Relaxed crystal structures

NaBaNb2O6 (P4/mmm), relaxed in r2SCAN:
{"group": "P4/mmm", "cell": {"a": 4.026, "c": 8.073}, "sites": [["Na", "1a", 0, 0, 0], ["Ba", "1b", 0, 0, 0.5], ["Nb", "2h", 0.5, 0.5, 0.2416], ["O", "1c", 0.5, 0.5, 0], ["O", "1d", 0.5, 0.5, 0.5], ["O", "4i", 0, 0.5, 0.248]]}

CaNbO3 (Pm-3m), relaxed in r2SCAN:
{"group": "Pm-3m", "cell": {"a": 3.997}, "sites": [["Ca", "1a", 0, 0, 0], ["Nb", "1b", 0.5, 0.5, 0.5], ["O", "3c", 0, 0.5, 0.5]]}
